Relaxed point defects in Li9Rh11Ga24 (C2/m)

Each is one defect in a periodic cell, named by the atoms that it adds and removes. Nearby atoms may have rearranged, and its site needn't be the most stable one. Unless it was free, the lattice is the bulk crystal's, which may come from another functional.

One interstitial H atom (Ga24HLi9Rh11), relaxed in r2SCAN with the lattice free:
45
Lattice="0 7.4209 0 -2.2943 7.4209 8.2739 9.8669 -11.1314 -0.0204" pbc="T T T"
Ga 7.971 -5.451 0.379
Ga 7.971 -1.991 0.379
Rh 6.143 -0.011 0.517
Li 6.051 -3.721 0.816
Ga 4.185 -1.724 1.103
Ga 4.185 1.702 1.103
Rh 2.281 -0.011 1.51
Ga 2.174 3.7 1.464
Ga 0.352 1.742 1.882
Ga 0.352 5.657 1.882
Li 8.322 -7.432 2.125
Rh 8.34 -3.721 2.343
Ga 6.431 -5.631 2.59
Ga 6.431 -1.812 2.59
Rh 4.363 3.7 2.813
Li 4.58 -0.011 3.036
Ga 2.66 1.723 3.414
Ga 2.66 5.677 3.414
Rh 0.828 3.7 3.635
Li 0.8 7.41 3.831
Ga 8.713 -5.797 4.109
H 8.713 -3.721 4.109
Ga 8.713 -1.646 4.109
Li 6.758 -3.721 4.407
Rh 6.73 -0.011 4.604
Ga 4.898 -1.987 4.824
Ga 4.898 1.966 4.824
Li 2.978 3.7 5.203
Rh 3.195 -0.011 5.426
Ga 1.128 5.501 5.649
Ga 1.128 9.32 5.649
Rh -0.782 7.41 5.895
Li -0.764 11.121 6.113
Ga 7.206 -1.968 6.357
Ga 7.206 1.947 6.357
Rh 5.277 3.7 6.729
Ga 5.385 -0.011 6.775
Ga 3.373 1.987 7.136
Ga 3.373 5.413 7.136
Li 1.507 7.41 7.423
Rh 1.415 3.7 7.722
Ga -0.412 5.68 7.86
Ga -0.412 9.14 7.86
Rh 7.565 -0.011 8.246
Li 7.565 3.7 8.246
